Relaxed surfaces of Mn4Al11 (P-1)

Miller indices refer to the conventional cell with roughly a = 5.1 Å, b = 5.1 Å, c = 8.9 Å, alpha = 74.9°, beta = 89.3°, gamma = 79.5°. A slab's termination, or an adsorbate's site, needn't be the most stable one. Unless it was free, the lattice is the bulk crystal's, which may come from another functional.

A (111) slab (33 Al and 12 Mn atoms, net moment 10.1 μB), relaxed in RPBE with the first 17 atoms held:
45
Lattice="6.5287 0 0 -1.6179 8.8102 0 0 0 25.7868" pbc="T T F"
Al -0.455 5.211 10.927
Al 4.281 0.719 11.072
Al 4.056 7.276 11.468
Mn -0.37 2.555 11.718
Al 1.983 3.276 11.713
Al 1.19 0.546 11.921
Mn 3.927 4.799 12.258
Al 1.807 5.892 12.55
Mn -0.314 6.986 12.841
Al 4.041 2.428 13.178
Mn 5.601 0.419 13.381
Al 1.63 8.509 13.386
Al -0.442 4.508 13.631
Al 0.95 2.256 14.027
Al 4.068 6.573 14.172
Al 2.862 4.239 14.715
Al -0.548 8.556 14.859
Al 2.71 6.127 7.361
Al 5.17 4.351 7.714
Mn 2.7 3.571 8.018
Al 0.709 8.222 7.965
Al 4.202 1.443 8.122
Mn 0.648 5.725 8.609
Al 5.016 6.867 8.593
Mn 2.878 7.931 9.139
Al 0.541 3.307 9.345
Al -0.057 0.631 9.374
Mn 2.232 1.406 9.705
Al 2.781 5.486 9.974
Al 4.196 3.224 10.233
Al 0.743 7.514 10.495
Al 0.857 6.316 15.136
Mn 2.975 1.567 15.389
Al 5.362 2.269 15.667
Al 3.019 8.438 15.729
Mn 0.762 3.831 16.018
Al 5.117 4.844 16.48
Mn 3.017 6.066 16.558
Mn 0.803 8.215 16.941
Al 1.015 1.493 17.119
Al 5.081 7.432 17.342
Al 2.802 3.731 17.487
Al 0.824 5.747 17.694
Al 3.784 1.352 17.914
Al 2.703 7.662 18.427

A (111) slab with H added as an adsorbate (33 Al, 1 H and 12 Mn atoms, net moment 8.7 μB), relaxed in RPBE with the first 23 atoms held:
46
Lattice="6.5287 0 0 -1.6179 8.8102 0 0 0 25.7868" pbc="T T F"
Al 2.71 6.127 6.111
Al 5.17 4.351 6.464
Al 0.709 8.222 6.715
Mn 2.7 3.571 6.768
Al 4.202 1.443 6.872
Al 5.016 6.867 7.343
Mn 0.648 5.725 7.359
Mn 2.878 7.931 7.889
Al -0.057 0.631 8.124
Al 0.541 3.307 8.095
Mn 2.232 1.406 8.455
Al 2.781 5.486 8.724
Al 4.196 3.224 8.983
Al 0.743 7.514 9.245
Al -0.455 5.211 9.677
Al 4.281 0.719 9.822
Al 4.056 7.276 10.218
Mn -0.37 2.555 10.468
Al 1.983 3.276 10.463
Al 1.19 0.546 10.671
Mn 3.927 4.799 11.008
Al 1.807 5.892 11.3
Mn -0.314 6.986 11.591
Al 4.119 2.449 11.971
Mn 5.589 0.414 12.133
Al 1.616 8.516 12.196
Al -0.455 4.515 12.39
Al 0.866 2.25 12.794
Al 4.065 6.568 12.921
Al 2.848 4.242 13.396
Al -0.628 8.552 13.635
Al 0.841 6.329 13.885
Mn 2.959 1.594 14.17
Al 5.308 2.303 14.501
Al 3.012 8.433 14.481
Mn 0.74 3.838 14.767
Al 5.126 4.916 15.186
Mn 3.005 6.054 15.297
Mn 0.772 8.207 15.689
Al 0.984 1.477 15.84
Al 2.813 3.682 16.077
Al 5.047 7.457 16.155
Al 0.821 5.731 16.447
Al 3.779 1.253 16.618
Al 2.659 7.611 17.206
H 3.471 2.763 17.487

A (111) slab with H added as an adsorbate (33 Al, 1 H and 12 Mn atoms, net moment 10.8 μB), relaxed in RPBE with the first 22 atoms held:
46
Lattice="6.5287 0 0 -1.6179 8.8102 0 0 0 25.7868" pbc="T T F"
Al 2.703 7.662 6.11
Al 3.784 1.352 6.623
Al 0.824 5.747 6.843
Al 2.802 3.731 7.05
Al 5.081 7.432 7.195
Al 1.015 1.493 7.418
Mn 0.803 8.215 7.596
Mn 3.017 6.066 7.979
Al 5.117 4.844 8.057
Mn 0.762 3.831 8.519
Al 3.019 8.438 8.807
Al 5.362 2.269 8.869
Mn 2.975 1.567 9.148
Al 0.857 6.316 9.4
Al -0.548 8.556 9.677
Al 2.862 4.239 9.822
Al 4.068 6.573 10.365
Al 0.95 2.256 10.51
Al -0.442 4.508 10.906
Mn 5.601 0.419 11.156
Al 1.63 8.509 11.151
Al 4.041 2.428 11.359
Mn -0.297 6.977 11.717
Al 1.83 5.861 11.956
Mn 3.948 4.783 12.277
Al 1.094 0.528 12.705
Mn -0.372 2.592 12.733
Al 1.98 3.255 12.902
Al 4.112 7.256 13.087
Al 4.468 0.717 13.51
Al -0.407 5.17 13.617
Al 0.841 7.518 14.018
Al 4.217 3.204 14.279
Al 2.827 5.473 14.543
Mn 2.302 1.35 14.859
Al 0.488 3.192 15.166
Al 0.053 0.56 15.388
Mn 2.961 7.896 15.426
Al 5.12 6.795 15.937
Mn 0.736 5.613 15.978
Al 4.259 1.475 16.425
Mn 2.64 3.575 16.483
Al 0.806 8.161 16.598
Al 5.124 4.282 16.789
Al 2.851 6.122 17.161
H 1.376 4.828 17.335

A (111) slab with H added as an adsorbate (33 Al, 1 H and 12 Mn atoms, net moment 10 μB), relaxed in RPBE with the first 23 atoms held:
46
Lattice="6.5287 0 0 -1.6179 8.8102 0 0 0 25.7868" pbc="T T F"
Al 2.71 6.127 6.111
Al 5.17 4.351 6.464
Al 0.709 8.222 6.715
Mn 2.7 3.571 6.768
Al 4.202 1.443 6.872
Al 5.016 6.867 7.343
Mn 0.648 5.725 7.359
Mn 2.878 7.931 7.889
Al -0.057 0.631 8.124
Al 0.541 3.307 8.095
Mn 2.232 1.406 8.455
Al 2.781 5.486 8.724
Al 4.196 3.224 8.983
Al 0.743 7.514 9.245
Al -0.455 5.211 9.677
Al 4.281 0.719 9.822
Al 4.056 7.276 10.218
Mn -0.37 2.555 10.468
Al 1.983 3.276 10.463
Al 1.19 0.546 10.671
Mn 3.927 4.799 11.008
Al 1.807 5.892 11.3
Mn -0.314 6.986 11.591
Al 4.124 2.465 11.961
Mn 5.579 0.423 12.141
Al 1.632 8.479 12.178
Al -0.471 4.53 12.401
Al 0.837 2.269 12.766
Al 4.06 6.584 12.943
Al 2.86 4.241 13.432
Al -0.608 8.569 13.621
Al 0.832 6.328 13.887
Mn 2.931 1.58 14.092
Al 5.315 2.268 14.509
Al 2.994 8.457 14.534
Mn 0.739 3.837 14.749
Al 5.081 4.838 15.228
Mn 2.989 6.082 15.307
Mn 0.791 8.2 15.732
Al 0.99 1.493 15.872
Al 5.053 7.398 16.032
Al 2.781 3.743 16.222
Al 0.788 5.717 16.431
Al 3.662 1.323 16.645
Al 2.626 7.511 17.357
H 3.15 7.581 18.876

A (111) slab (33 Al and 12 Mn atoms, net moment 10.2 μB), relaxed in RPBE with the first 22 atoms held:
45
Lattice="6.5287 0 0 -1.6179 8.8102 0 0 0 25.7868" pbc="T T F"
Al 2.703 7.662 6.11
Al 3.784 1.352 6.623
Al 0.824 5.747 6.843
Al 2.802 3.731 7.05
Al 5.081 7.432 7.195
Al 1.015 1.493 7.418
Mn 0.803 8.215 7.596
Mn 3.017 6.066 7.979
Al 5.117 4.844 8.057
Mn 0.762 3.831 8.519
Al 3.019 8.438 8.807
Al 5.362 2.269 8.869
Mn 2.975 1.567 9.148
Al 0.857 6.316 9.4
Al -0.548 8.556 9.677
Al 2.862 4.239 9.822
Al 4.068 6.573 10.365
Al 0.95 2.256 10.51
Al -0.442 4.508 10.906
Mn 5.601 0.419 11.156
Al 1.63 8.509 11.151
Al 4.041 2.428 11.359
Mn -0.302 6.982 11.701
Al 1.823 5.859 11.964
Mn 3.947 4.777 12.277
Al 1.099 0.523 12.692
Mn -0.365 2.584 12.746
Al 1.992 3.254 12.914
Al 4.112 7.252 13.092
Al 4.448 0.712 13.501
Al -0.426 5.18 13.625
Al 0.808 7.506 14.024
Al 4.235 3.206 14.302
Al 2.812 5.471 14.553
Mn 2.293 1.36 14.845
Al 0.529 3.231 15.205
Al 0.04 0.563 15.344
Mn 2.94 7.9 15.415
Mn 0.697 5.667 15.927
Al 5.063 6.787 15.953
Al 4.254 1.435 16.424
Mn 2.71 3.543 16.501
Al 0.773 8.157 16.578
Al 5.201 4.285 16.84
Al 2.752 6.084 17.177

A (111) slab with Cl added as an adsorbate (33 Al, 1 Cl and 12 Mn atoms, net moment 10 μB), relaxed in RPBE with the first 23 atoms held:
46
Lattice="6.5287 0 0 -1.6179 8.8102 0 0 0 25.7868" pbc="T T F"
Al 2.71 6.127 6.111
Al 5.17 4.351 6.464
Al 0.709 8.222 6.715
Mn 2.7 3.571 6.768
Al 4.202 1.443 6.872
Al 5.016 6.867 7.343
Mn 0.648 5.725 7.359
Mn 2.878 7.931 7.889
Al -0.057 0.631 8.124
Al 0.541 3.307 8.095
Mn 2.232 1.406 8.455
Al 2.781 5.486 8.724
Al 4.196 3.224 8.983
Al 0.743 7.514 9.245
Al -0.455 5.211 9.677
Al 4.281 0.719 9.822
Al 4.056 7.276 10.218
Mn -0.37 2.555 10.468
Al 1.983 3.276 10.463
Al 1.19 0.546 10.671
Mn 3.927 4.799 11.008
Al 1.807 5.892 11.3
Mn -0.314 6.986 11.591
Al 4.123 2.463 11.962
Mn 5.579 0.422 12.139
Al 1.632 8.481 12.175
Al -0.469 4.529 12.401
Al 0.838 2.267 12.766
Al 4.061 6.584 12.941
Al 2.858 4.242 13.431
Al -0.608 8.569 13.622
Al 0.835 6.33 13.887
Mn 2.929 1.584 14.103
Al 5.32 2.263 14.506
Al 2.994 8.455 14.524
Mn 0.738 3.837 14.746
Al 5.08 4.833 15.228
Mn 2.993 6.085 15.315
Mn 0.792 8.199 15.736
Al 0.987 1.492 15.881
Al 5.053 7.4 16.036
Al 2.782 3.744 16.219
Al 0.783 5.707 16.427
Al 3.673 1.324 16.645
Al 2.61 7.497 17.342
Cl 3.179 7.492 19.416

A (111) slab with Cl added as an adsorbate (33 Al, 1 Cl and 12 Mn atoms, net moment 9.2 μB), relaxed in RPBE with the first 23 atoms held:
46
Lattice="6.5287 0 0 -1.6179 8.8102 0 0 0 25.7868" pbc="T T F"
Al 2.71 6.127 6.111
Al 5.17 4.351 6.464
Al 0.709 8.222 6.715
Mn 2.7 3.571 6.768
Al 4.202 1.443 6.872
Al 5.016 6.867 7.343
Mn 0.648 5.725 7.359
Mn 2.878 7.931 7.889
Al -0.057 0.631 8.124
Al 0.541 3.307 8.095
Mn 2.232 1.406 8.455
Al 2.781 5.486 8.724
Al 4.196 3.224 8.983
Al 0.743 7.514 9.245
Al -0.455 5.211 9.677
Al 4.281 0.719 9.822
Al 4.056 7.276 10.218
Mn -0.37 2.555 10.468
Al 1.983 3.276 10.463
Al 1.19 0.546 10.671
Mn 3.927 4.799 11.008
Al 1.807 5.892 11.3
Mn -0.314 6.986 11.591
Al 4.113 2.441 11.983
Mn 5.596 0.415 12.128
Al 1.618 8.522 12.198
Al -0.454 4.51 12.387
Al 0.872 2.246 12.799
Al 4.064 6.57 12.914
Al 2.841 4.252 13.391
Al -0.629 8.551 13.641
Al 0.836 6.331 13.873
Mn 2.951 1.626 14.262
Al 5.313 2.302 14.498
Al 3.014 8.431 14.475
Mn 0.726 3.845 14.747
Al 5.109 4.916 15.165
Mn 2.993 6.055 15.261
Mn 0.779 8.194 15.695
Al 0.953 1.47 15.853
Al 2.781 3.723 16.078
Al 5.038 7.464 16.153
Al 0.8 5.715 16.424
Al 3.85 1.18 16.638
Al 2.658 7.528 17.207
Cl 3.56 2.888 18.205

A (111) slab (33 Al and 12 Mn atoms, net moment 9.9 μB), relaxed in RPBE with the first 23 atoms held:
45
Lattice="6.5287 0 0 -1.6179 8.8102 0 0 0 25.7868" pbc="T T F"
Al 2.71 6.127 6.111
Al 5.17 4.351 6.464
Al 0.709 8.222 6.715
Mn 2.7 3.571 6.768
Al 4.202 1.443 6.872
Al 5.016 6.867 7.343
Mn 0.648 5.725 7.359
Mn 2.878 7.931 7.889
Al -0.057 0.631 8.124
Al 0.541 3.307 8.095
Mn 2.232 1.406 8.455
Al 2.781 5.486 8.724
Al 4.196 3.224 8.983
Al 0.743 7.514 9.245
Al -0.455 5.211 9.677
Al 4.281 0.719 9.822
Al 4.056 7.276 10.218
Mn -0.37 2.555 10.468
Al 1.983 3.276 10.463
Al 1.19 0.546 10.671
Mn 3.927 4.799 11.008
Al 1.807 5.892 11.3
Mn -0.314 6.986 11.591
Al 4.118 2.463 11.961
Mn 5.581 0.429 12.134
Al 1.624 8.488 12.185
Al -0.467 4.527 12.401
Al 0.854 2.272 12.772
Al 4.058 6.577 12.929
Al 2.871 4.24 13.444
Al -0.63 8.566 13.624
Al 0.842 6.331 13.884
Mn 2.946 1.581 14.116
Al 5.323 2.301 14.499
Al 3.02 8.464 14.497
Mn 0.748 3.848 14.762
Al 5.11 4.885 15.238
Mn 3.002 6.083 15.305
Mn 0.785 8.233 15.673
Al 1.007 1.514 15.867
Al 5.068 7.454 16.122
Al 2.797 3.746 16.223
Al 0.816 5.765 16.442
Al 3.735 1.363 16.68
Al 2.68 7.68 17.18

A (001) slab (11 Al and 4 Mn atoms, net moment 4 μB), relaxed in RPBE:
15
Lattice="5.0597 0 0 0.9165 5.0456 0 0 0 21.1583" pbc="T T F"
Al 4.133 0.06 7.236
Mn 1.665 0.726 7.241
Al 2.576 3.231 7.27
Al 5.128 2.452 7.926
Mn 3.944 4.052 9.415
Al 2.781 1.591 9.493
Al 1.484 4.785 9.5
Al 5.309 2.404 10.579
Al 4.075 0.024 11.659
Mn 1.615 0.757 11.743
Al 2.778 3.218 11.665
Al 0.431 2.357 13.232
Al 2.983 1.578 13.889
Mn 3.894 4.083 13.917
Al 1.426 4.749 13.922

A (001) slab with H added as an adsorbate (11 Al, 1 H and 4 Mn atoms, net moment 4.1 μB), relaxed in RPBE with the first 8 atoms held:
16
Lattice="5.0597 0 0 0.9165 5.0456 0 0 0 21.1583" pbc="T T F"
Al 4.133 0.06 5.986
Mn 1.665 0.726 5.991
Al 2.576 3.231 6.02
Al 5.128 2.452 6.676
Al 2.781 1.591 8.243
Mn 3.944 4.052 8.165
Al 1.484 4.785 8.25
Al 5.309 2.404 9.329
Al 4.054 0.009 10.395
Al 2.783 3.248 10.401
Mn 1.604 0.774 10.521
Al 0.434 2.369 11.985
Al 3.025 1.586 12.568
Al 1.453 4.73 12.637
Mn 3.922 4.103 12.662
H 2.776 4.527 13.863

A (001) slab with OH added as an adsorbate (11 Al, 1 H, 4 Mn and 1 O atoms, net moment 4.3 μB), relaxed in RPBE with the first 8 atoms held:
17
Lattice="5.0597 0 0 0.9165 5.0456 0 0 0 21.1583" pbc="T T F"
Al 4.133 0.06 5.986
Mn 1.665 0.726 5.991
Al 2.576 3.231 6.02
Al 5.128 2.452 6.676
Al 2.781 1.591 8.243
Mn 3.944 4.052 8.165
Al 1.484 4.785 8.25
Al 5.309 2.404 9.329
Al 4.066 0.004 10.367
Al 2.77 3.285 10.378
Mn 1.608 0.785 10.554
Al 0.566 2.511 12.004
Al 3.145 1.619 12.446
Mn 3.891 4.124 12.689
Al 1.327 4.943 12.735
O 2.482 4.74 14.179
H 2.225 4.032 14.792

A (001) slab with OH added as an adsorbate (11 Al, 1 H, 4 Mn and 1 O atoms, net moment 4.4 μB), relaxed in RPBE with the first 8 atoms held:
17
Lattice="5.0597 0 0 0.9165 5.0456 0 0 0 21.1583" pbc="T T F"
Al 4.133 0.06 5.986
Mn 1.665 0.726 5.991
Al 2.576 3.231 6.02
Al 5.128 2.452 6.676
Al 2.781 1.591 8.243
Mn 3.944 4.052 8.165
Al 1.484 4.785 8.25
Al 5.309 2.404 9.329
Al 4.053 0.039 10.383
Al 2.776 3.237 10.393
Mn 1.603 0.769 10.569
Al 5.497 2.449 11.979
Mn 3.863 4.124 12.553
Al 2.978 1.638 12.651
Al 1.32 4.867 12.704
O 1.758 0.366 13.984
H 1.824 0.135 14.928

A (001) slab with CO added as an adsorbate (11 Al, 1 C, 4 Mn and 1 O atoms, net moment 2.7 μB), relaxed in RPBE with the first 8 atoms held:
17
Lattice="5.0597 0 0 0.9165 5.0456 0 0 0 21.1583" pbc="T T F"
Al 4.133 0.06 5.986
Mn 1.665 0.726 5.991
Al 2.576 3.231 6.02
Al 5.128 2.452 6.676
Al 2.781 1.591 8.243
Mn 3.944 4.052 8.165
Al 1.484 4.785 8.25
Al 5.309 2.404 9.329
Al 4.054 0.006 10.415
Al 2.796 3.229 10.422
Mn 1.595 0.77 10.485
Al 5.424 2.317 11.965
Al 2.968 1.561 12.604
Mn 3.928 4.073 12.593
Al 1.464 4.639 12.619
C 3.91 4.03 14.415
O 3.923 3.985 15.583

A (111) slab with N added as an adsorbate (33 Al, 12 Mn and 1 N atoms, net moment 10 μB), relaxed in RPBE with the first 23 atoms held:
46
Lattice="6.5287 0 0 -1.6179 8.8102 0 0 0 25.7868" pbc="T T F"
Al 2.71 6.127 6.111
Al 5.17 4.351 6.464
Al 0.709 8.222 6.715
Mn 2.7 3.571 6.768
Al 4.202 1.443 6.872
Al 5.016 6.867 7.343
Mn 0.648 5.725 7.359
Mn 2.878 7.931 7.889
Al -0.057 0.631 8.124
Al 0.541 3.307 8.095
Mn 2.232 1.406 8.455
Al 2.781 5.486 8.724
Al 4.196 3.224 8.983
Al 0.743 7.514 9.245
Al -0.455 5.211 9.677
Al 4.281 0.719 9.822
Al 4.056 7.276 10.218
Mn -0.37 2.555 10.468
Al 1.983 3.276 10.463
Al 1.19 0.546 10.671
Mn 3.927 4.799 11.008
Al 1.807 5.892 11.3
Mn -0.314 6.986 11.591
Al 4.131 2.45 11.988
Mn 5.585 0.399 12.114
Al 1.637 8.49 12.2
Al -0.473 4.548 12.408
Al 0.792 2.265 12.781
Al 4.045 6.615 12.941
Al 2.851 4.259 13.404
Al -0.609 8.554 13.602
Al 0.856 6.334 13.878
Mn 2.875 1.619 14.157
Al 5.321 2.293 14.575
Al 3.021 8.5 14.571
Mn 0.737 3.876 14.715
Al 5.097 4.906 15.202
Mn 2.994 6.073 15.313
Mn 0.781 8.211 15.693
Al 0.937 1.504 15.906
N 5.654 0.871 16.049
Al 2.805 3.698 16.132
Al 4.998 7.61 16.125
Al 0.768 5.708 16.4
Al 3.83 1.285 16.625
Al 2.54 7.498 17.222

A (111) slab with N added as an adsorbate (33 Al, 12 Mn and 1 N atoms, net moment 9.7 μB), relaxed in RPBE with the first 22 atoms held:
46
Lattice="6.5287 0 0 -1.6179 8.8102 0 0 0 25.7868" pbc="T T F"
Al 2.703 7.662 6.11
Al 3.784 1.352 6.623
Al 0.824 5.747 6.843
Al 2.802 3.731 7.05
Al 5.081 7.432 7.195
Al 1.015 1.493 7.418
Mn 0.803 8.215 7.596
Mn 3.017 6.066 7.979
Al 5.117 4.844 8.057
Mn 0.762 3.831 8.519
Al 3.019 8.438 8.807
Al 5.362 2.269 8.869
Mn 2.975 1.567 9.148
Al 0.857 6.316 9.4
Al -0.548 8.556 9.677
Al 2.862 4.239 9.822
Al 4.068 6.573 10.365
Al 0.95 2.256 10.51
Al -0.442 4.508 10.906
Mn 5.601 0.419 11.156
Al 1.63 8.509 11.151
Al 4.041 2.428 11.359
Mn -0.306 6.979 11.691
Al 1.818 5.85 11.961
Mn 3.949 4.773 12.279
Al 1.093 0.518 12.684
Mn -0.363 2.586 12.783
Al 2.004 3.239 12.912
Al 4.084 7.264 13.07
Al 4.419 0.735 13.499
Al -0.413 5.176 13.63
Al 0.804 7.518 13.999
Al 4.23 3.231 14.347
Al 2.783 5.48 14.55
Mn 2.264 1.361 14.82
Al 0.016 0.602 15.312
Al 0.602 3.283 15.257
Mn 2.922 7.907 15.378
Al 5.038 6.795 15.848
Mn 0.686 5.729 15.902
Al 4.229 1.391 16.375
Al 0.725 8.184 16.542
Mn 2.86 3.636 16.57
Al 5.446 4.449 17.074
Al 2.692 6.23 17.224
N 3.768 4.812 17.76

A (111) slab with N added as an adsorbate (33 Al, 12 Mn and 1 N atoms, net moment 9.4 μB), relaxed in RPBE with the first 22 atoms held:
46
Lattice="6.5287 0 0 -1.6179 8.8102 0 0 0 25.7868" pbc="T T F"
Al 2.703 7.662 6.11
Al 3.784 1.352 6.623
Al 0.824 5.747 6.843
Al 2.802 3.731 7.05
Al 5.081 7.432 7.195
Al 1.015 1.493 7.418
Mn 0.803 8.215 7.596
Mn 3.017 6.066 7.979
Al 5.117 4.844 8.057
Mn 0.762 3.831 8.519
Al 3.019 8.438 8.807
Al 5.362 2.269 8.869
Mn 2.975 1.567 9.148
Al 0.857 6.316 9.4
Al -0.548 8.556 9.677
Al 2.862 4.239 9.822
Al 4.068 6.573 10.365
Al 0.95 2.256 10.51
Al -0.442 4.508 10.906
Mn 5.601 0.419 11.156
Al 1.63 8.509 11.151
Al 4.041 2.428 11.359
Mn -0.308 6.98 11.696
Al 1.819 5.864 11.973
Mn 3.947 4.778 12.277
Al 1.106 0.523 12.667
Mn -0.365 2.584 12.814
Al 1.996 3.248 12.864
Al 4.093 7.257 13.091
Al 4.411 0.724 13.496
Al -0.44 5.178 13.648
Al 0.787 7.509 14.004
Al 4.19 3.206 14.306
Al 2.784 5.463 14.579
Mn 2.267 1.36 14.812
Al 0.021 0.549 15.246
Al 0.702 3.315 15.205
Mn 2.911 7.923 15.386
Mn 0.672 5.718 15.937
Al 4.984 6.729 15.961
Al 4.186 1.29 16.471
Al 0.682 8.177 16.523
Mn 2.889 3.657 16.616
Al 5.509 4.377 17.098
Al 2.667 6.217 17.205
N 4.487 2.881 17.338

A (001) slab (22 Al and 8 Mn atoms, net moment 4.6 μB), relaxed in r2SCAN:
30
Lattice="5.0063 0 0 0.8942 5.0199 0 0 0 29.6182" pbc="T T F"
Mn 1.667 0.748 7.138
Al 4.087 0.007 7.212
Al 2.497 3.253 7.264
Al 5.025 2.404 7.911
Al 2.79 1.568 9.424
Al 1.455 4.723 9.437
Mn 3.89 4.025 9.468
Al 5.292 2.316 10.555
Mn 1.697 0.637 11.621
Al 2.806 3.126 11.642
Al 5.005 4.912 11.639
Al 0.597 2.256 13.254
Al 3.054 1.435 13.694
Al 1.491 4.683 13.78
Mn 3.939 3.918 13.983
Mn 1.999 2.988 15.635
Al 4.448 2.223 15.839
Al 1.99 0.45 15.924
Al 5.342 4.65 16.364
Mn 3.347 1.249 17.997
Al 0.933 1.994 17.979
Al 3.133 3.78 17.976
Al 5.653 4.59 19.063
Al 2.255 0.318 20.194
Al 4.483 2.182 20.181
Mn 2.048 2.881 20.15
Al 0.914 4.502 21.708
Al 0.957 1.879 22.406
Al 3.442 3.653 22.354
Mn 3.378 1.138 22.481

A (111) slab (33 Al and 12 Mn atoms, net moment 5.2 μB), relaxed in r2SCAN with the first 17 atoms held:
45
Lattice="6.4891 0 0 -1.7328 8.7654 0 0 0 25.7008" pbc="T T F"
Al -0.483 5.189 10.892
Al 4.225 0.722 11.057
Al 3.941 7.28 11.419
Mn -0.389 2.558 11.7
Al 1.951 3.316 11.655
Al 1.23 0.586 11.904
Mn 3.886 4.83 12.223
Al 1.728 5.884 12.511
Mn -0.43 6.938 12.798
Al 3.959 2.417 13.117
Mn 5.578 0.445 13.322
Al 1.505 8.452 13.366
Al -0.484 4.488 13.602
Al 0.964 2.281 13.964
Al 3.939 6.579 14.129
Al 2.834 4.229 14.644
Al -0.681 8.527 14.809
Al 2.845 6.023 7.293
Al 5.084 4.326 7.729
Al 0.528 8.336 7.93
Mn 2.643 3.519 7.961
Al 4.23 1.495 8.09
Mn 0.667 5.791 8.468
Al 4.936 6.868 8.632
Mn 2.701 7.848 9.046
Al 0.488 3.299 9.31
Al -0.087 0.644 9.423
Mn 2.214 1.452 9.66
Al 2.741 5.432 9.953
Al 4.173 3.218 10.202
Al 0.642 7.53 10.492
Al 0.76 6.321 15.063
Mn 2.962 1.568 15.31
Al 5.314 2.321 15.603
Al 2.931 8.442 15.703
Mn 0.742 3.877 15.974
Al 5.041 4.892 16.393
Mn 2.892 6.016 16.495
Mn 0.701 8.191 16.865
Al 0.996 1.487 17.019
Al 2.812 3.668 17.392
Al 4.925 7.438 17.354
Al 0.712 5.781 17.659
Al 3.792 1.357 17.832
Al 2.587 7.659 18.397

A (10-1) slab (33 Al and 12 Mn atoms, net moment 4.6 μB), relaxed in r2SCAN:
45
Lattice="5.0989 0 0 -1.9003 9.7696 0 0 0 25.838" pbc="T T F"
Al 1.987 7.757 7.211
Al 2.539 0.464 7.402
Al -0.148 2.679 7.37
Mn 0.924 5.256 7.426
Al 3.485 5.576 7.515
Al 2.388 3.142 7.701
Mn -0.487 7.909 7.719
Al 0.027 0.089 8.392
Mn 3.679 1.803 9.494
Al -0.41 4.171 9.56
Al 0.637 6.608 9.669
Al 3.174 7.268 9.686
Mn 2.206 4.613 9.835
Al 0.709 9.221 9.829
Al 1.205 2.098 10.075
Al 4.754 0.318 11.352
Al 3.368 2.997 11.726
Mn 1.857 7.598 11.763
Al 0.869 4.914 11.873
Mn 2.284 0.678 11.996
Al 3.419 5.593 11.996
Al -0.646 8.064 11.967
Al 0.878 2.437 12.919
Mn -0.528 4.196 13.842
Al 1.535 9.051 13.842
Al 0.502 6.58 13.871
Al -1.013 9.729 13.965
Al 3.487 1.877 14.112
Mn 3.097 7.046 14.075
Al 2.101 4.557 14.486
Al 0.551 2.776 15.763
Mn 4.649 0.261 16.003
Al -0.853 5.423 16.009
Al 1.781 7.376 16.152
Al -0.781 8.035 16.169
Al 2.166 0.703 16.278
Mn 3.176 3.071 16.344
Al 1.729 4.785 17.446
Al 4.467 1.733 18.137
Mn 0.343 6.735 18.119
Al 1.469 9.068 18.323
Al -0.783 4.41 18.436
Mn -1.068 9.388 18.412
Al 1.904 2.196 18.468
Al 2.967 6.887 18.627

A (110) slab (33 Al and 12 Mn atoms, net moment 3.2 μB), relaxed in r2SCAN:
45
Lattice="6.4891 0 0 1.5838 8.6599 0 0 0 25.9723" pbc="T T F"
Al 0.836 3.719 7.206
Al 5.424 1.922 7.84
Al 7.379 6.142 8.207
Al 2.839 8.106 8.231
Al 3.106 3.509 8.325
Mn 5.415 4.352 8.722
Mn 1.119 1.849 9.026
Al 3.363 0.878 9.051
Al 5.127 6.896 9.26
Mn 7.175 8.513 9.377
Mn 2.85 6.141 9.894
Al 1.124 4.208 10.075
Al 5.628 2.218 10.524
Al 4.108 4.277 10.897
Al 2.753 8.64 10.874
Al 7.144 6.608 11.162
Al 2.321 2.294 11.416
Al 4.415 0.215 11.762
Al 4.225 6.753 12.007
Mn 2.185 4.947 12.367
Al 6.306 4.263 12.559
Mn 4.418 2.595 12.791
Al 6.633 1.52 12.986
Mn 2.359 0.445 13.181
Al 2.056 7.436 13.413
Mn 6.176 6.752 13.605
Al 4.136 4.946 13.965
Al 2.363 2.824 14.21
Al 4.457 0.745 14.556
Al 1.218 5.092 14.81
Al 5.609 3.059 15.098
Al 4.254 7.422 15.075
Al 1.15 0.822 15.448
Al 7.237 7.492 15.897
Mn 5.512 5.558 16.079
Mn 1.186 3.186 16.595
Al 3.234 4.804 16.712
Mn 5.659 1.19 16.947
Al 3.415 2.161 16.921
Mn 2.947 7.348 17.25
Al 5.255 8.19 17.647
Al 5.523 3.593 17.742
Al 7.471 5.557 17.765
Al 1.353 1.117 18.132
Al 7.526 7.98 18.766

A (012) slab (33 Al and 12 Mn atoms, net moment 3.3 μB), relaxed in r2SCAN:
45
Lattice="5.0063 0 0 1.4777 11.4883 0 0 0 25.263" pbc="T T F"
Al 1.643 8.551 7.14
Al 4.057 9.733 7.422
Al 4.234 7.038 7.685
Al 0.631 4.484 7.932
Mn 3.216 4.768 8.433
Al 1.527 10.928 8.437
Mn 4.548 1.987 8.6
Al 2.066 2.467 8.635
Al 1.78 6.695 8.976
Mn 2.636 0.075 9.156
Mn 5.394 8.714 9.458
Al 2.965 9.244 9.95
Al 4.289 6.499 10.305
Al 4.596 3.85 10.439
Al 0.81 0.697 10.738
Al 2.104 4.509 10.685
Al 3.331 1.62 11.113
Al 5.176 10.436 11.317
Al 1.493 7.745 11.586
Mn 4.093 8.224 12.143
Mn 5.468 5.312 12.427
Al 0.888 2.792 12.503
Al 2.683 10.143 12.631
Mn 3.426 3.486 12.836
Al 2.999 6.006 12.76
Mn 4.801 0.574 13.12
Al 2.394 1.053 13.676
Al 5.196 9.851 13.946
Al 5.563 7.178 14.15
Al 3.077 8.101 14.525
Al 1.783 4.289 14.578
Al 4.297 4.948 14.824
Al 4.605 2.3 14.958
Al 2.4 11.042 15.313
Mn 3.5 0.085 15.805
Mn 1.251 8.723 16.107
Al 2.108 2.103 16.287
Al 1.822 6.331 16.628
Mn 4.345 6.811 16.663
Mn 0.671 4.031 16.83
Al 3.838 9.359 16.826
Al 3.257 4.314 17.331
Al 4.659 1.76 17.578
Al 6.314 10.554 17.841
Al 2.245 0.247 18.123
